Relaxed structures: Cmce Bi2TeO6(010) on Fm-3m BaO(100)

1 cell of Bi2TeO6(010) on 2 of BaO(100), with [001] along [001]; the film is strained by +2.9% and +2.7% in the plane and −2.4% along its normal. The learned potential PET-MAD placed the film on the substrate, for up to three pairs of terminations. DFT then relaxed up to 6 Å on each side of the interface, with the rest of the substrate held and the rest of the film rigid, and the same atoms of each slab alone.

The interface (14 Ba, 12 Bi, 50 O and 6 Te atoms), relaxed in r2SCAN+rVV10:
82
Lattice="3.9007 3.9007 0 -3.9007 3.9007 0 0 0 56" pbc="T T F"
Ba -0.001 3.9 6.525
Ba 3.9 3.9 6.525
O -1.955 5.843 6.664
O 1.946 5.843 6.664
O -0.007 3.905 9.197
O 3.893 3.905 9.197
Ba -1.947 1.954 9.255
Ba 1.953 1.954 9.255
Ba 0 0 12.035
O -1.95 1.95 12.035
O 1.95 1.95 12.035
Ba 0 3.901 12.035
O 0 0 14.793
Ba -1.95 1.95 14.793
Ba 1.95 1.95 14.793
O 0 3.901 14.793
Ba 0 0 17.552
O -1.95 1.95 17.552
O 1.95 1.95 17.552
Ba 0 3.901 17.552
O 0.099 0.105 20.317
O -0.039 3.862 20.325
Ba 1.94 5.836 20.317
Ba -1.927 5.867 20.275
O 1.716 5.68 22.785
Ba -0.034 3.849 23.147
Ba -3.829 3.952 23.145
O 2.169 2.224 23.605
O -1.897 3.84 25.117
O -0.105 1.859 25.158
Bi 1.871 1.915 25.736
Bi -1.635 2.346 26.553
O -0.04 3.585 27.349
O -3.213 4.142 27.393
O 2.223 4.141 28.719
O 0.051 5.838 28.809
Te -3.634 3.915 29.185
Te 0.285 3.918 29.194
O 0.471 1.969 29.578
O -1.665 3.68 29.637
O 0.61 4.163 31.005
O -0.057 7.599 31.007
Bi -1.715 1.925 31.972
Bi -1.613 5.929 31.972
O 0.286 1.976 33.21
O -1.669 3.932 33.219
O 2.239 3.928 33.237
O 0.283 5.883 33.225
Bi 0.231 3.871 34.467
Bi -3.569 3.981 34.47
O -1.337 2.199 35.431
O -2.002 5.654 35.429
O 0.281 5.875 36.77
O 2.232 3.917 36.861
Te -1.669 1.968 37.241
Te -1.667 5.872 37.24
O -1.656 3.918 37.607
O 0.28 1.966 37.707
O -1.34 6.113 39.049
O 1.893 5.649 39.051
Bi -3.666 3.875 40.016
Bi 0.337 3.979 40.016
O 0.282 1.982 41.263
O -1.664 3.926 41.254
O 2.234 3.933 41.269
O 0.289 5.878 41.281
Bi -1.618 2.031 42.514
Bi -1.72 5.822 42.511
O -0.051 3.703 43.473
O -3.287 4.149 43.475
O 2.22 4.139 44.825
O 0.054 5.89 44.885
Te -3.627 3.936 45.302
Te 0.26 3.943 45.303
O 0.491 1.999 45.73
O -1.692 3.718 45.806
O 0.597 4.327 47.129
O -0.157 7.553 47.128
Bi 2.065 5.506 48.329
Bi -1.301 6.055 48.317
O 2.115 3.794 49.441
O 0.409 5.993 49.428

The strained slab of Cmce Bi2TeO6(010) alone (12 Bi, 36 O and 6 Te atoms), relaxed in r2SCAN+rVV10:
54
Lattice="3.9007 3.9007 0 -3.9007 3.9007 0 0 0 38.4" pbc="T T F"
O 0.098 1.864 7.042
O -1.576 4.094 7.028
Bi 1.815 1.842 8.124
Bi -1.56 2.381 8.121
O -0.052 3.526 9.331
O -3.192 4.21 9.333
O 2.241 4.14 10.651
O 0.057 5.862 10.727
Te -3.628 3.929 11.144
Te 0.283 3.919 11.142
O 0.486 1.972 11.562
O -1.673 3.727 11.62
O 0.602 4.167 12.959
O -0.066 7.604 12.961
Bi -1.724 1.929 13.926
Bi -1.622 5.934 13.926
O 0.278 1.98 15.164
O -1.677 3.937 15.173
O 2.23 3.933 15.191
O 0.275 5.887 15.179
Bi 0.222 3.876 16.421
Bi -3.577 3.986 16.424
O -1.345 2.203 17.385
O -2.01 5.658 17.383
O 0.273 5.88 18.724
O 2.224 3.921 18.815
Te -1.678 1.973 19.195
Te -1.676 5.876 19.194
O -1.664 3.922 19.561
O 0.272 1.97 19.661
O 1.885 5.653 21.006
O -1.349 6.117 21.003
Bi -3.674 3.879 21.97
Bi 0.329 3.983 21.97
O 0.273 1.986 23.217
O -1.673 3.93 23.208
O 2.225 3.937 23.223
O 0.28 5.883 23.235
Bi -1.627 2.035 24.468
Bi -1.728 5.826 24.465
O -0.06 3.708 25.427
O -3.296 4.154 25.429
O 2.212 4.143 26.779
O 0.045 5.894 26.839
Te -3.635 3.94 27.256
Te 0.252 3.947 27.257
O 0.482 2.003 27.684
O -1.701 3.723 27.76
O 0.588 4.331 29.083
O -0.165 7.558 29.082
Bi 2.056 5.51 30.283
Bi -1.309 6.059 30.271
O 2.106 3.798 31.395
O 0.401 5.997 31.382
